Relaxed crystal structures

La3Ni4P4 (Immm), relaxed in r2SCAN:
{"group": "Immm", "cell": {"a": 3.987, "b": 4.126, "c": 23.139}, "sites": [["La", "2a", 0, 0, 0], ["La", "4j", 0.5, 0, 0.151], ["Ni", "4i", 0, 0, 0.2492], ["Ni", "4j", 0.5, 0, 0.4033], ["P", "4i", 0, 0, 0.4473], ["P", "4j", 0.5, 0, 0.3024]]}

NiP2 (Pnnm), relaxed in PBEsol:
{"group": "Pnnm", "cell": {"a": 4.317, "b": 5.419, "c": 3.446}, "sites": [["Ni", "2a", 0, 0, 0], ["P", "4g", 0.2023, 0.3768, 0]]}

NiCuP4 (P2/m), relaxed in r2SCAN:
{"group": "P2/m", "cell": {"a": 4.443, "b": 3.539, "c": 5.539, "beta": 88.71}, "sites": [["Ni", "1a", 0, 0, 0], ["Cu", "1h", 0.5, 0.5, 0.5], ["P", "2m", 0.1889, 0, 0.3732], ["P", "2n", 0.297, 0.5, 0.8885]]}

Ni3CuP8 (C2/m), relaxed in r2SCAN:
{"group": "C2/m", "cell": {"a": 8.777, "b": 7.017, "c": 7.069, "beta": 129.01}, "sites": [["Cu", "2a", 0, 0, 0], ["Ni", "2b", 0, 0.5, 0], ["Ni", "4h", 0, 0.251, 0.5], ["P", "4i", 0.2941, 0, 0.3889], ["P", "4i", 0.7912, 0, 0.3779], ["P", "8j", 0.0905, 0.2572, 0.8761]]}

Ni3CuP8 (P2/m), no spin, relaxed in r2SCAN:
{"group": "P2/m", "cell": {"a": 4.397, "b": 3.498, "c": 10.996, "beta": 89.22}, "sites": [["Cu", "1h", 0.5, 0.5, 0.5], ["Ni", "1e", 0.5, 0.5, 0], ["Ni", "2m", -0.0069, 0, 0.2474], ["P", "2m", 0.1862, 0, 0.4347], ["P", "2m", 0.7963, 0, 0.0592], ["P", "2n", 0.303, 0.5, 0.6952], ["P", "2n", 0.2943, 0.5, 0.1881]]}

CoNiP4 (P2/m), relaxed in r2SCAN:
{"group": "P2/m", "cell": {"a": 4.559, "b": 3.216, "c": 5.48, "beta": 89.88}, "sites": [["Ni", "1a", 0, 0, 0], ["Co", "1h", 0.5, 0.5, 0.5], ["P", "2m", 0.1917, 0, 0.3783], ["P", "2n", 0.3159, 0.5, 0.8705]]}

CoNiP4 (C2/m), no spin, relaxed in r2SCAN:
{"group": "C2/m", "cell": {"a": 9.107, "b": 6.423, "c": 5.481, "beta": 89.99}, "sites": [["Co", "4h", 0, 0.2334, 0.5], ["Ni", "4i", 0.2559, 0, 0.0003], ["P", "4i", 0.8359, 0, 0.3767], ["P", "4i", 0.3554, 0, 0.3791], ["P", "8j", 0.9074, 0.2427, 0.8717]]}

CoNiP4 (P21212), relaxed in PBEsol:
{"group": "P2_12_12", "cell": {"a": 4.529, "b": 5.452, "c": 6.37}, "sites": [["Co", "2a", 0, 0, 0.875], ["Ni", "2a", 0, 0, 0.3744], ["P", "4c", 0.1874, 0.3695, 0.8796], ["P", "4c", 0.1906, 0.3751, 0.371]]}

Mo2NiP3 (P63/mmc), relaxed in r2SCAN:
{"group": "P6_3/mmc", "cell": {"a": 3.294, "c": 17.547}, "sites": [["Ni", "2a", 0, 0, 0], ["Mo", "4e", 0, 0, 0.16], ["P", "4f", "1/3", "2/3", 0.0726], ["P", "2c", "1/3", "2/3", 0.25]]}

NiPdP4 (P2/m), relaxed in PBEsol:
{"group": "P2/m", "cell": {"a": 4.437, "b": 3.555, "c": 5.574, "beta": 89.95}, "sites": [["Ni", "1a", 0, 0, 0], ["Pd", "1h", 0.5, 0.5, 0.5], ["P", "2m", 0.1849, 0, 0.371], ["P", "2n", 0.2927, 0.5, 0.8913]]}

LiNi2P2 (I4/mmm), relaxed in PBEsol:
{"group": "I4/mmm", "cell": {"a": 3.723, "c": 9.106}, "sites": [["Li", "2a", 0, 0, 0], ["Ni", "4d", 0, 0.5, 0.25], ["P", "4e", 0, 0, 0.3813]]}
